Relaxed surfaces of SrBi2O6 (P-31m)

Miller indices refer to the conventional cell with roughly a = 5.5 Å, c = 5.3 Å. A slab's termination, or an adsorbate's site, needn't be the most stable one. Unless it was free, the lattice is the bulk crystal's, which may come from another functional.

A (2-1-12) slab (12 Bi, 36 O and 6 Sr atoms), relaxed in r2SCAN with the first 20 atoms held:
54
Lattice="7.735 0 0 0 9.6502 0 0 0 26.9943" pbc="T T F"
O 3.932 3.037 11.565
O 3.932 6.613 11.565
Bi 1.861 3.217 11.942
Sr 5.728 4.825 11.942
Bi 1.861 6.433 11.942
O 7.525 3.037 12.32
O 7.525 6.613 12.32
O 7.301 0 12.536
O 2.149 4.825 13.281
O 1.925 1.788 13.497
O 1.925 7.862 13.497
Sr 3.722 0 13.875
Bi 7.589 1.608 13.875
Bi 7.589 8.042 13.875
O 5.519 1.788 14.252
O 5.519 7.862 14.252
O 5.294 4.825 14.468
O 0.143 0 15.214
O 7.653 3.037 15.43
O 7.653 6.613 15.43
O 7.695 4.824 7.665
Bi 6.106 3.207 8.082
Bi 6.107 6.442 8.082
O 3.865 2.948 8.349
O 3.866 6.702 8.348
Sr 2.251 4.825 8.355
O 3.52 0 8.687
O 5.669 4.825 9.363
O 6.037 1.775 9.671
O 6.037 7.874 9.671
Bi 3.906 1.612 9.952
Bi 3.906 8.037 9.952
Sr 0.001 -0.001 10.202
O 1.783 1.864 10.319
O 1.783 7.785 10.318
O 1.494 4.825 10.637
O 4.157 -0.001 11.329
Bi 5.561 3.253 15.819
Sr 1.716 4.813 15.758
Bi 5.583 6.431 15.829
O 3.459 3.058 16.179
O 3.539 6.553 16.218
O 3.24 9.482 16.404
O 5.976 4.831 17.111
O 5.521 1.849 17.374
O 5.692 7.88 17.386
Sr 7.359 0.266 17.634
Bi 3.403 1.508 17.619
Bi 3.642 7.997 17.881
O 1.519 1.747 18.147
O 0.807 6.776 18.214
O 1.654 5.861 18.555
O 1.089 7.948 18.754
O 4.1 0.143 19.025
